Relaxed point defects in Ca8Al8O19 (Cm)

Each is one defect in a periodic cell, named by the atoms that it adds and removes. Nearby atoms may have rearranged, and its site needn't be the most stable one. Unless it was free, the lattice is the bulk crystal's, which may come from another functional.

Al in place of one O atom (Al25Ca24O56, charge +1), loosely relaxed in r2SCAN:
105
Lattice="-7.7813 0 7.4476 3.5153 7.2006 7.4614 -3.5153 7.2006 -7.4614" pbc="T T T"
Al -5.535 7.192 -5.115
Ca -3.534 5.128 -3.911
Ca -3.572 9.256 -3.878
O -1.623 5.621 -2.254
Al -5.132 7.195 -2.269
O -1.622 8.778 -2.247
Al -1.827 3.57 -1.974
O -3.704 3.759 -1.959
O -3.707 10.649 -1.957
Al -1.826 10.828 -1.983
O -5.85 5.65 -1.869
O -5.835 8.754 -1.879
Al -1.967 7.198 -1.573
Al -9.5 7.2 -1.52
O -3.691 7.201 -1.21
Ca -7.403 5.217 -0.184
Ca -7.381 9.174 -0.194
O -1.877 3.765 -0.094
O -1.875 10.647 -0.105
Ca -0.141 2.052 -0.005
Ca -3.795 5.22 0.029
O -8.526 7.202 -0.027
O -1.17 7.198 -0.001
Ca -3.801 9.186 0.028
Ca -0.089 12.335 0.017
O -1.735 1.572 1.611
O -5.497 5.651 1.628
O -5.52 8.758 1.617
O -1.722 12.823 1.594
O -7.585 3.782 1.75
Al -9.032 7.177 1.668
Al -1.488 7.198 1.725
O -3.809 3.476 1.779
Al -5.67 3.662 1.765
Al -1.936 3.652 1.782
O -0.034 3.799 1.765
O -7.62 10.635 1.755
O -0.043 10.577 1.761
Al -5.676 10.76 1.765
Al -1.933 10.752 1.777
O -3.81 10.929 1.776
O -9.76 5.609 1.894
O -9.797 8.732 1.904
O -2.195 5.624 2.014
O -2.211 8.769 2.003
Al -5.791 7.204 2.406
O -7.571 7.199 2.669
O -0.006 7.203 2.749
O -1.987 3.468 3.636
O -5.749 3.642 3.591
Ca -3.827 5.136 3.63
Ca -3.816 9.266 3.628
O -5.752 10.745 3.593
O -1.981 10.934 3.632
Ca -3.953 2.028 3.695
Ca -7.697 5.125 3.711
Ca -7.681 9.261 3.727
Ca -3.951 12.367 3.704
Ca -0.275 5.141 3.782
Ca -0.275 9.248 3.788
O -5.686 1.56 5.235
O -5.687 12.838 5.232
O -2.049 5.616 5.311
Al -5.498 7.199 5.323
O -2.036 8.781 5.313
O -5.988 5.493 5.412
Al 2.123 7.213 5.377
O -5.999 8.902 5.425
O -7.728 3.423 5.482
Al -2.068 3.514 5.489
Al -5.83 3.554 5.466
O -3.948 3.64 5.509
Al -5.824 10.836 5.471
O -3.941 10.754 5.501
Al -2.062 10.908 5.486
O -7.73 10.97 5.484
O 1.415 5.623 5.648
O 1.418 8.787 5.716
Al -2.263 7.199 6.015
O -4.012 7.213 6.637
Ca -7.713 5.186 7.149
Ca -7.722 9.213 7.158
Ca -0.134 5.127 7.326
Ca -0.159 9.273 7.34
O -5.882 10.888 7.35
O -5.894 3.51 7.37
O -2.089 3.636 7.358
Ca -3.954 4.986 7.409
O -1.175 7.19 7.409
Ca -3.921 9.427 7.408
O -2.077 10.778 7.355
Al -5.644 7.214 7.841
Al -1.732 7.189 9.087
O -5.583 8.629 9.052
Al -5.988 3.376 9.216
Al -5.962 10.852 9.207
O -2.44 5.602 9.302
O -2.432 8.779 9.291
O -0.273 7.191 10.099
Al -5.992 7.199 10.18
O -6.012 3.747 11.038
Ca -3.979 5.13 11.007
Ca -3.976 9.267 10.973
O -6.013 10.62 11.055
O -4.186 7.193 13.845

Al in place of one O atom (Al25Ca24O56, charge +3), loosely relaxed in r2SCAN:
105
Lattice="-7.7813 0 7.4476 3.5153 7.2006 7.4614 -3.5153 7.2006 -7.4614" pbc="T T T"
Al -5.554 7.203 -5.056
Ca -3.544 5.142 -3.824
Ca -3.558 9.248 -3.809
O -1.637 5.588 -2.163
Al -5.082 7.199 -2.177
O -1.645 8.818 -2.161
Al -1.834 3.507 -1.982
O -3.701 3.699 -1.958
Al -1.837 10.879 -1.974
O -3.713 10.696 -1.945
O -5.781 5.62 -1.83
O -5.789 8.775 -1.827
Al -9.463 7.207 -1.536
Al -1.871 7.203 -1.502
O -3.609 7.201 -1.106
Ca -7.333 9.187 -0.153
O -1.887 3.618 -0.098
Ca -7.318 5.223 -0.145
O -1.889 10.773 -0.095
Ca -0.137 1.95 0.015
Ca -3.791 5.149 -0.005
O -8.528 7.198 -0.017
O -0.783 7.206 -0.045
Ca -3.796 9.247 0.003
Ca -0.134 12.452 0.028
O -1.738 1.553 1.637
O -5.474 5.643 1.587
Al -1.411 7.194 1.636
O -5.48 8.762 1.597
O -1.749 12.85 1.637
Al -9.003 7.19 1.691
O -3.822 3.429 1.799
Al -1.931 3.522 1.777
Al -5.686 3.614 1.799
O -0.037 3.713 1.791
O -7.603 3.771 1.781
O -2.154 5.618 1.847
O -7.617 10.626 1.794
O -0.043 10.698 1.784
Al -5.69 10.785 1.802
Al -1.931 10.876 1.777
O -3.822 10.965 1.798
O -2.152 8.77 1.861
O -9.763 5.662 1.975
O -9.794 8.707 1.961
Al -5.807 7.2 2.294
O -7.537 7.202 2.694
O 0.001 7.181 2.728
Ca -3.71 5.08 3.511
Ca -3.71 9.317 3.519
O -1.992 3.468 3.641
O -1.987 10.928 3.636
Ca -3.923 2.022 3.73
O -5.763 3.782 3.677
Ca -0.241 9.242 3.736
O -5.761 10.623 3.683
Ca -3.902 12.381 3.717
Ca -7.716 5.144 3.798
Ca -0.252 5.138 3.756
Ca -7.688 9.24 3.836
Al -5.302 7.175 4.989
O -5.646 1.562 5.219
Al 2.132 7.192 5.227
O -5.638 12.875 5.175
O -2.019 5.63 5.255
O -2.01 8.774 5.255
O -7.705 3.413 5.509
Al -5.815 3.412 5.521
Al -2.071 3.575 5.512
O -3.969 3.702 5.532
O -3.965 10.71 5.523
Al -2.059 10.826 5.503
O -7.699 10.989 5.513
Al -5.804 11.048 5.514
O 1.424 5.637 5.595
O 1.427 8.749 5.592
O -6.14 5.866 5.872
O -6.21 8.443 5.859
Al -2.277 7.203 5.967
O -4.048 7.213 6.435
Ca -7.812 4.993 7.282
Ca -0.168 5.182 7.311
Al -5.931 7.223 7.264
Ca -0.165 9.215 7.307
Ca -7.799 9.418 7.292
O -5.888 3.422 7.391
O -2.108 3.699 7.383
O -1.3 7.2 7.438
Ca -3.988 9.381 7.445
O -2.092 10.705 7.376
O -5.879 11.044 7.357
Ca -4.009 5.037 7.458
O -5.834 8.496 8.597
Al -1.78 7.199 9.144
Al -5.979 3.312 9.244
Al -5.971 11.027 9.214
O -2.48 5.602 9.385
O -2.481 8.793 9.389
Al -6.043 7.119 9.763
O -0.296 7.204 10.117
Ca -4.011 5.118 11.027
Ca -4.018 9.272 11.014
O -5.994 10.616 11.038
O -6 3.75 11.051
O -4.172 7.195 13.713

Al in place of one O atom (Al25Ca24O56, charge +5), loosely relaxed in r2SCAN:
105
Lattice="-7.7813 0 7.4476 3.5153 7.2006 7.4614 -3.5153 7.2006 -7.4614" pbc="T T T"
Al -5.534 7.194 -5.107
Ca -3.516 5.109 -3.853
Ca -3.706 9.185 -3.883
O -1.658 8.715 -2.374
Al -5.122 7.153 -2.255
O -1.646 5.569 -2.193
Al -1.799 3.609 -1.956
O -3.712 10.606 -1.979
O -3.658 3.73 -1.876
O -5.842 8.73 -1.927
O -5.787 5.584 -1.846
Al -1.968 10.382 -1.829
Al -1.958 7.16 -1.589
Al -9.494 7.157 -1.516
O -3.67 7.209 -1.181
Ca -7.382 5.191 -0.2
Ca -7.342 9.117 -0.229
Ca -0.176 1.912 -0.145
O -1.003 7.203 -0.111
O -1.73 10.671 -0.147
O -5.626 10.754 -0.094
Ca -3.853 5.2 0.018
O -8.573 7.184 -0.013
O -1.726 3.749 0.09
Ca -3.882 9.124 0.104
Ca -0.053 12.388 0.127
O -1.787 12.835 1.55
O -5.496 5.627 1.634
Al -1.507 7.209 1.571
O -1.665 1.621 1.677
O -7.614 3.809 1.719
Al -9.035 7.144 1.683
O -5.484 8.735 1.682
O -3.93 3.381 1.801
Al -2.188 3.482 1.814
Al -5.747 3.658 1.761
O -7.587 10.518 1.799
O -0.045 10.647 1.788
Al -5.641 10.709 1.758
Al -1.902 10.762 1.77
O -3.766 10.883 1.75
O -9.784 5.598 1.916
O -9.854 8.687 1.918
O -2.173 8.784 1.855
O -2.289 5.68 1.977
Al -5.801 7.171 2.417
O 0.034 7.171 2.463
O 0.722 3.943 2.657
O -7.577 7.192 2.664
O -2.053 3.493 3.62
O -5.809 3.707 3.638
Ca -3.662 9.192 3.563
O -1.92 10.888 3.634
Ca -3.963 5.106 3.65
Ca -7.724 5.158 3.746
Ca -7.522 9.194 3.748
Ca -0.164 9.234 3.735
O -5.713 10.717 3.656
Ca -3.753 12.328 3.681
Ca -4.082 1.977 3.763
Ca -0.845 5.416 3.753
O -8.521 11.192 4.592
O 1.034 5.932 4.997
Al 2.109 7.352 5.129
O -1.85 8.685 5.184
O -5.769 1.557 5.294
Al -5.392 7.245 5.304
O -5.498 12.809 5.252
O -7.728 3.485 5.528
Al -2.139 3.49 5.526
Al -5.873 3.556 5.516
O -2.145 5.521 5.473
O -3.831 10.58 5.503
Al -5.567 10.738 5.482
Al -2.005 10.806 5.512
O -4.021 3.628 5.56
O -6.14 8.861 5.609
O -6.052 5.642 5.67
O 1.521 8.867 5.757
Al -2.251 7.199 5.995
O -3.971 7.262 6.418
Ca -7.697 5.181 7.21
O -6.013 10.973 7.223
Ca -0.21 5.118 7.29
Ca -0.184 9.241 7.252
O -6.003 3.49 7.397
O -1.154 7.216 7.386
O -2.104 10.678 7.373
Ca -4.03 5.139 7.457
Ca -7.525 9.132 7.488
Ca -4.001 9.244 7.536
O -5.737 8.872 8.987
Al -5.813 3.16 9.074
Al -1.671 7.187 9.059
O -2.271 5.531 9.183
Al -5.954 10.847 9.237
O -2.533 8.668 9.391
O -5.298 5.81 9.605
Al -5.971 7.417 9.894
O -0.258 7.208 10.12
Ca -3.421 5.45 11.01
Ca -4.024 9.332 11.015
Al -6.038 5.019 11.056
O -6.003 10.664 11.089
O -4.242 7.022 13.64

Al in place of one O atom (Al25Ca24O56, charge -1), loosely relaxed in r2SCAN:
105
Lattice="-7.7813 0 7.4476 3.5153 7.2006 7.4614 -3.5153 7.2006 -7.4614" pbc="T T T"
Al -5.669 7.194 -5.14
Ca -3.585 5.152 -3.944
Ca -3.615 9.23 -3.92
Al -5.14 7.191 -2.281
O -1.557 5.65 -2.204
O -1.575 8.747 -2.229
O -3.663 10.533 -1.964
Al -1.801 10.699 -1.953
Al -1.814 3.693 -1.937
O -3.68 3.881 -1.95
O -5.87 5.655 -1.884
O -5.841 8.752 -1.918
Al -9.524 7.199 -1.578
Al -1.927 7.201 -1.518
O -3.67 7.197 -1.217
Ca -7.404 5.222 -0.185
Ca -7.375 9.165 -0.219
O -1.865 3.836 -0.066
O -8.559 7.199 -0.086
O -1.857 10.575 -0.08
Ca -0.21 2.056 -0.016
Ca -3.836 5.234 0.039
O -1.057 7.208 0.037
Ca -3.829 9.166 0.035
Ca -0.165 12.33 -0.004
O -5.586 5.672 1.544
O -5.609 8.729 1.514
O -1.799 1.575 1.621
Al -9.116 7.173 1.59
O -1.801 12.831 1.588
O -7.632 10.612 1.749
O -3.809 3.575 1.788
Al -5.678 3.704 1.778
Al -1.955 3.741 1.791
O -7.61 3.803 1.758
O -0.029 3.809 1.77
O -9.857 5.62 1.84
Al -1.484 7.202 1.755
O -9.895 8.715 1.837
O -0.068 10.595 1.793
Al -5.669 10.692 1.773
Al -1.96 10.666 1.793
O -3.804 10.821 1.779
O -2.229 5.659 2.016
O -2.246 8.738 2.01
Al -5.888 7.205 2.391
O -7.686 7.2 2.577
O -0.123 7.222 2.895
Ca -3.987 2.068 3.629
O -1.964 3.492 3.626
O -5.762 3.743 3.616
O -5.76 10.622 3.623
O -1.982 10.922 3.637
Ca -3.998 12.325 3.635
Ca -7.665 5.178 3.736
Ca -3.807 5.249 3.713
Ca -3.789 9.144 3.733
Ca -0.157 5.089 3.817
Ca -7.632 9.199 3.763
Ca -0.18 9.325 3.848
O -5.689 1.569 5.187
O -3.736 7.181 5.201
O -5.709 12.824 5.184
O -1.769 5.507 5.396
Al -5.483 7.186 5.359
Al 2.058 7.231 5.42
O -1.788 8.889 5.409
O -7.73 3.43 5.507
Al -2.023 3.516 5.476
Al -5.842 3.571 5.474
O -3.934 3.677 5.485
O -6.06 5.517 5.529
O -3.943 10.716 5.503
Al -5.84 10.817 5.488
O -7.728 10.943 5.502
Al -2.039 10.905 5.491
O -6.049 8.854 5.598
O 1.42 5.603 5.727
Al -2.109 7.195 5.831
O 1.398 8.822 5.821
Ca -7.613 5.206 7.245
O -2.076 3.584 7.339
Ca -7.597 9.188 7.305
O -5.877 3.476 7.368
Ca -3.883 4.98 7.361
Ca -0.196 5.131 7.369
O -1.306 7.187 7.414
Ca -0.232 9.264 7.401
Ca -3.914 9.416 7.397
O -2.089 10.817 7.352
O -5.884 10.922 7.365
Al -5.1 7.161 8.256
Al -2.005 7.182 9.067
Al -5.983 3.328 9.212
O -5.755 8.73 9.184
Al -5.973 10.877 9.231
O -2.286 5.419 9.331
O -2.312 8.948 9.312
O -0.402 7.197 10.073
Al -6.126 7.27 10.308
Ca -3.988 9.276 10.948
O -5.996 3.68 11.045
Ca -3.99 5.121 10.962
O -6.012 10.715 11.091
O -4.199 7.202 13.825

Al in place of one O atom (Al25Ca24O56, charge -3), loosely relaxed in r2SCAN:
105
Lattice="-7.7813 0 7.4476 3.5153 7.2006 7.4614 -3.5153 7.2006 -7.4614" pbc="T T T"
Al -5.655 7.197 -5.129
Ca -3.589 5.114 -3.96
Ca -3.611 9.268 -3.917
Al -5.155 7.193 -2.313
O -1.611 8.742 -2.272
O -1.599 5.646 -2.247
O -3.672 3.849 -1.96
O -5.85 8.763 -1.951
O -3.662 10.563 -1.962
Al -1.8 3.665 -1.944
O -5.871 5.64 -1.935
Al -1.792 10.741 -1.946
Al -1.966 7.199 -1.569
O -3.701 7.196 -1.232
Ca -7.435 9.166 -0.274
Ca -7.46 5.228 -0.249
O -1.863 3.842 -0.069
O -8.587 7.199 -0.149
O -1.852 10.533 -0.072
Ca -0.186 2.066 -0.01
Ca -3.844 5.226 0.014
O -1.124 7.205 -0.012
Ca -3.852 9.174 0.007
Ca -0.143 12.306 0.013
O -5.594 5.675 1.502
Al -9.133 7.174 1.524
O -5.634 8.736 1.466
O -1.791 1.585 1.636
O -1.789 12.82 1.62
Al -1.549 7.205 1.697
O -3.804 3.578 1.783
Al -5.676 3.728 1.764
O -7.603 3.825 1.751
Al -1.958 3.775 1.798
O -0.038 3.845 1.785
O -9.856 5.606 1.832
O -9.887 8.737 1.823
O -0.069 10.534 1.804
O -7.633 10.6 1.753
Al -1.968 10.605 1.798
Al -5.676 10.679 1.765
O -3.805 10.817 1.773
O -2.283 5.669 1.983
O -2.332 8.716 1.979
Al -5.891 7.211 2.351
O -7.7 7.201 2.531
O -0.149 7.251 2.73
Ca -3.997 2.09 3.645
O -1.963 3.543 3.632
O -5.751 3.761 3.608
O -5.752 10.613 3.613
O -1.978 10.858 3.636
Ca -4.009 12.307 3.64
Ca -7.677 5.184 3.708
Ca -3.848 5.298 3.71
Ca -3.838 9.098 3.74
Ca -7.645 9.207 3.741
Ca -0.117 5.162 3.843
Ca -0.147 9.255 3.88
O -3.754 7.179 5.192
O -5.63 1.697 5.346
O -5.654 12.707 5.325
O -1.739 5.544 5.441
Al 2.172 7.194 5.374
O -7.726 3.465 5.515
Al -5.835 3.613 5.487
Al -2.024 3.577 5.477
O -3.918 3.755 5.49
O -6.089 5.524 5.487
Al -5.49 7.187 5.533
O -6.069 8.86 5.539
O -1.772 8.862 5.459
O -3.925 10.662 5.499
Al -5.837 10.787 5.494
O -7.724 10.908 5.509
Al -2.036 10.86 5.484
O 1.507 5.553 5.782
O 1.466 8.812 5.798
Al -2.161 7.196 5.951
Ca -7.61 5.239 7.246
O -2.075 3.582 7.33
Ca -7.593 9.148 7.285
O -2.071 10.837 7.336
O -5.88 3.578 7.4
Ca -3.867 4.982 7.434
Ca -0.175 5.146 7.398
Ca -0.202 9.249 7.41
Ca -3.87 9.44 7.441
O -5.885 10.836 7.386
O -1.247 7.19 7.493
Al -5.104 7.19 8.199
Al -2.044 7.189 9.15
Al -5.981 3.363 9.228
O -5.678 8.711 9.213
Al -5.958 10.817 9.239
O -2.269 5.392 9.314
O -2.29 8.989 9.289
O -0.377 7.202 10.124
Al -6.134 7.209 10.295
Ca -3.95 5.195 10.995
Ca -3.93 9.234 10.98
O -6 3.685 11.052
O -6.007 10.691 11.089
Al -2.595 7.203 13.188
O -4.207 7.191 14.012

Al in place of one O atom (Al25Ca24O56, charge +2, atomic moments summing to 0.3 μB), loosely relaxed in r2SCAN:
105
Lattice="-7.7813 0 7.4476 3.5153 7.2006 7.4614 -3.5153 7.2006 -7.4614" pbc="T T T"
Al -5.581 7.201 -5.096
Ca -3.583 5.133 -3.879
Ca -3.598 9.254 -3.858
O -1.62 5.612 -2.213
Al -5.098 7.197 -2.232
O -1.624 8.787 -2.212
Al -1.824 3.597 -1.993
O -3.693 3.754 -1.961
Al -1.829 10.795 -1.985
O -5.81 5.637 -1.868
O -5.814 8.758 -1.864
O -3.705 10.64 -1.948
Al -9.523 7.2 -1.603
Al -1.907 7.2 -1.528
O -3.639 7.2 -1.153
Ca -7.336 5.261 -0.159
Ca -7.343 9.145 -0.16
O -1.875 3.702 -0.106
O -8.588 7.199 -0.103
O -1.877 10.69 -0.103
Ca -0.186 1.989 -0.019
Ca -3.8 5.192 0.014
O -0.922 7.204 -0.033
Ca -3.808 9.204 0.021
Ca -0.174 12.404 -0.003
O -1.769 1.58 1.63
O -5.505 5.67 1.577
Al -9.137 7.186 1.577
O -5.513 8.737 1.589
O -1.771 12.825 1.627
Al -1.445 7.195 1.666
O -3.816 3.493 1.801
Al -1.94 3.613 1.778
Al -5.668 3.686 1.803
O -7.606 3.812 1.773
O -0.046 3.771 1.777
O -7.629 10.591 1.785
O -0.055 10.633 1.773
Al -5.674 10.719 1.804
Al -1.94 10.781 1.778
O -3.818 10.906 1.798
O -9.858 5.646 1.892
O -2.18 5.627 1.907
O -9.897 8.712 1.88
O -2.18 8.764 1.913
Al -5.918 7.199 2.309
O -7.673 7.207 2.508
O -0.018 7.188 2.738
O -1.99 3.496 3.647
Ca -3.703 5.14 3.605
Ca -3.704 9.258 3.61
O -1.985 10.9 3.641
Ca -3.946 2.042 3.679
O -5.763 3.835 3.678
Ca -7.736 5.181 3.715
O -5.764 10.571 3.679
Ca -3.931 12.357 3.676
Ca -0.244 5.142 3.8
Ca -7.707 9.207 3.754
Ca -0.233 9.239 3.787
Al -5.437 7.182 4.858
O -5.711 1.557 5.146
O -5.702 12.856 5.123
Al 2.119 7.192 5.235
O -1.998 5.598 5.378
O -1.991 8.803 5.375
Al -5.817 3.404 5.504
O -7.697 3.487 5.487
Al -2.068 3.534 5.518
O -3.969 3.647 5.529
O -3.961 10.755 5.52
O -7.697 10.915 5.492
Al -2.055 10.865 5.508
Al -5.809 11.018 5.503
O 1.442 5.606 5.598
O 1.446 8.78 5.602
O -5.912 5.905 6.015
O -5.956 8.473 5.982
Al -2.278 7.202 6.082
O -3.792 7.216 7.056
Ca -7.736 5.079 7.272
Ca -0.16 5.138 7.31
Al -5.562 7.252 7.344
Ca -7.733 9.332 7.284
Ca -0.16 9.26 7.308
O -5.889 11.046 7.343
O -5.899 3.398 7.371
O -2.097 3.624 7.387
O -2.078 10.782 7.38
Ca -3.967 4.97 7.458
O -1.111 7.199 7.457
Ca -3.941 9.457 7.451
O -5.752 8.542 8.706
Al -1.768 7.198 9.106
Al -6.008 3.312 9.218
Al -5.993 11.002 9.191
O -2.43 5.57 9.383
O -2.419 8.829 9.387
Al -6.057 7.122 9.793
O -0.306 7.2 10.149
O -6.01 3.711 11.035
Ca -4.019 5.094 10.999
Ca -4.03 9.291 10.97
O -6.003 10.65 11.027
O -4.205 7.191 13.743

Al in place of one O atom (Al25Ca24O56, charge +4, atomic moments summing to 0.3 μB), loosely relaxed in r2SCAN:
105
Lattice="-7.7813 0 7.4476 3.5153 7.2006 7.4614 -3.5153 7.2006 -7.4614" pbc="T T T"
Al -5.562 7.203 -5.023
Ca -3.557 5.159 -3.791
Ca -3.553 9.239 -3.794
O -1.6 5.584 -2.114
Al -5.08 7.201 -2.145
O -1.614 8.827 -2.101
Al -1.84 3.477 -1.985
O -3.694 3.71 -1.959
Al -1.841 10.906 -1.977
O -3.702 10.686 -1.944
O -5.77 5.613 -1.812
O -5.777 8.787 -1.809
Al -9.427 7.197 -1.524
Al -1.863 7.204 -1.508
O -3.583 7.199 -1.077
Ca -7.315 5.19 -0.15
O -1.897 3.552 -0.097
Ca -0.092 4.869 -0.147
O -0.59 7.211 -0.068
Ca -7.311 9.204 -0.132
Ca -0.081 9.568 -0.123
O -1.9 10.849 -0.087
Ca -0.112 1.908 0.047
Ca -3.816 5.13 -0.005
O -8.51 7.197 -0.001
Ca -3.809 9.266 0.007
Ca -0.12 12.507 0.04
O -5.487 5.624 1.597
Al -1.379 7.195 1.632
O -5.474 8.759 1.612
O -1.727 1.536 1.655
Al -8.977 7.203 1.702
O -1.732 12.872 1.653
O -3.826 3.413 1.8
Al -1.942 3.458 1.779
Al -5.698 3.59 1.796
O -7.62 3.748 1.791
O -0.041 3.681 1.799
O -2.13 5.628 1.759
O -2.112 8.767 1.783
O -7.617 10.645 1.793
O -0.039 10.739 1.805
Al -5.699 10.819 1.8
O -3.826 10.987 1.798
Al -1.944 10.956 1.786
O -9.774 5.695 1.987
O -9.784 8.711 1.963
Al -5.8 7.188 2.316
O -7.533 7.2 2.721
O 0.018 7.163 2.731
Ca -3.697 5.087 3.482
Ca -3.704 9.314 3.488
O -1.994 3.467 3.635
O -1.995 10.934 3.634
Ca -3.908 2.025 3.744
O -5.765 3.774 3.694
Ca -0.236 5.105 3.734
Ca -0.233 9.268 3.709
O -5.761 10.646 3.681
Ca -3.908 12.377 3.748
Ca -7.691 5.147 3.815
Ca -7.68 9.248 3.833
Al -5.24 7.19 5.032
O -5.61 1.554 5.239
O -1.923 5.613 5.231
Al 2.124 7.2 5.25
O -1.91 8.788 5.218
O -5.61 12.846 5.232
O -7.695 3.392 5.524
Al -5.794 3.376 5.534
Al -2.065 3.607 5.513
O -3.972 3.749 5.537
O -3.968 10.651 5.534
Al -2.06 10.781 5.506
O -7.705 11.023 5.531
Al -5.8 11.008 5.526
O 1.42 5.65 5.559
O 1.421 8.75 5.557
O -6.273 8.508 5.751
Al -2.191 7.205 5.9
O -6.209 5.955 5.987
O -3.929 7.219 6.25
Al -6.571 7.322 7.048
Ca -0.191 5.195 7.288
Ca -0.184 9.207 7.288
O -5.892 3.45 7.398
O -2.119 3.731 7.384
Ca -4.031 5.133 7.443
O -1.298 7.206 7.435
O -2.111 10.664 7.378
O -5.895 10.986 7.39
Ca -4.037 9.27 7.453
O -5.912 8.174 8.432
Al -1.776 7.203 9.143
Al -5.965 11.106 9.243
Al -5.964 3.31 9.255
O -2.509 5.625 9.387
O -2.505 8.782 9.402
Al -6.03 7.097 9.832
O -0.303 7.202 10.135
O -5.984 10.626 11.042
O -5.993 3.734 11.061
Ca -3.994 5.112 11.054
Ca -3.99 9.281 11.054
O -4.154 7.205 13.666

Al in place of one O atom (Al25Ca24O56, charge -2, atomic moments summing to 0.3 μB), loosely relaxed in r2SCAN:
105
Lattice="-7.7813 0 7.4476 3.5153 7.2006 7.4614 -3.5153 7.2006 -7.4614" pbc="T T T"
Al -5.667 7.198 -5.132
Ca -3.59 5.129 -3.952
Ca -3.61 9.252 -3.915
Al -5.149 7.193 -2.298
O -1.575 5.647 -2.225
O -1.588 8.748 -2.25
O -3.676 3.862 -1.954
O -3.665 10.548 -1.96
Al -1.807 3.676 -1.944
O -5.869 5.647 -1.912
O -5.847 8.758 -1.931
Al -1.797 10.729 -1.949
Al -9.545 7.201 -1.625
Al -1.944 7.202 -1.546
O -3.685 7.198 -1.231
Ca -7.426 5.222 -0.216
Ca -7.405 9.169 -0.244
O -1.864 3.833 -0.071
O -8.57 7.197 -0.101
O -1.855 10.551 -0.075
Ca -0.198 2.057 -0.015
Ca -3.839 5.234 0.026
O -1.1 7.207 0.015
Ca -3.843 9.166 0.022
Ca -0.159 12.318 0.007
O -5.597 5.673 1.52
O -5.632 8.736 1.489
O -1.797 1.579 1.625
Al -9.122 7.171 1.574
O -1.798 12.83 1.604
Al -1.518 7.203 1.728
O -3.806 3.577 1.783
Al -5.676 3.717 1.77
O -7.606 3.813 1.756
Al -1.956 3.759 1.795
O -0.034 3.828 1.776
O -9.859 5.611 1.838
O -9.892 8.724 1.832
O -7.635 10.613 1.753
Al -1.965 10.624 1.796
O -0.068 10.56 1.796
Al -5.673 10.687 1.769
O -3.805 10.816 1.775
O -2.254 5.662 2.004
O -2.292 8.724 2.002
Al -5.887 7.21 2.375
O -7.692 7.2 2.568
O -0.133 7.236 2.81
Ca -3.986 2.085 3.636
O -1.963 3.516 3.629
O -5.754 3.742 3.612
O -5.755 10.633 3.616
O -1.979 10.887 3.636
Ca -3.995 12.312 3.633
Ca -7.667 5.175 3.722
Ca -3.834 5.283 3.719
Ca -3.824 9.112 3.746
Ca -0.144 5.124 3.829
Ca -7.636 9.212 3.75
Ca -0.169 9.289 3.861
O -3.752 7.18 5.206
O -5.644 1.626 5.272
O -5.663 12.776 5.256
O -1.758 5.526 5.424
Al 2.093 7.202 5.392
O -1.786 8.876 5.438
O -7.728 3.436 5.509
Al -2.025 3.548 5.477
Al -5.836 3.59 5.481
O -3.926 3.717 5.492
O -6.071 5.509 5.498
Al -5.496 7.189 5.482
O -3.933 10.693 5.502
Al -5.836 10.809 5.49
O -7.725 10.941 5.503
Al -2.038 10.88 5.487
O -6.055 8.876 5.551
O 1.456 5.572 5.765
O 1.425 8.808 5.8
Al -2.141 7.196 5.903
Ca -7.614 5.224 7.238
O -2.079 3.583 7.336
Ca -7.593 9.165 7.285
O -2.077 10.829 7.344
O -5.879 3.524 7.384
Ca -3.876 4.989 7.408
Ca -0.188 5.135 7.389
Ca -0.214 9.259 7.402
Ca -3.887 9.429 7.424
O -5.885 10.884 7.375
O -1.253 7.191 7.452
Al -5.137 7.172 8.185
Al -2.02 7.188 9.098
Al -5.984 3.347 9.222
O -5.707 8.713 9.191
Al -5.965 10.841 9.234
O -2.276 5.41 9.313
O -2.303 8.968 9.292
O -0.396 7.202 10.107
Al -6.122 7.225 10.284
O -6 3.688 11.049
Ca -3.961 5.177 10.974
Ca -3.953 9.249 10.963
O -6.01 10.698 11.088
O -4.198 7.194 13.877
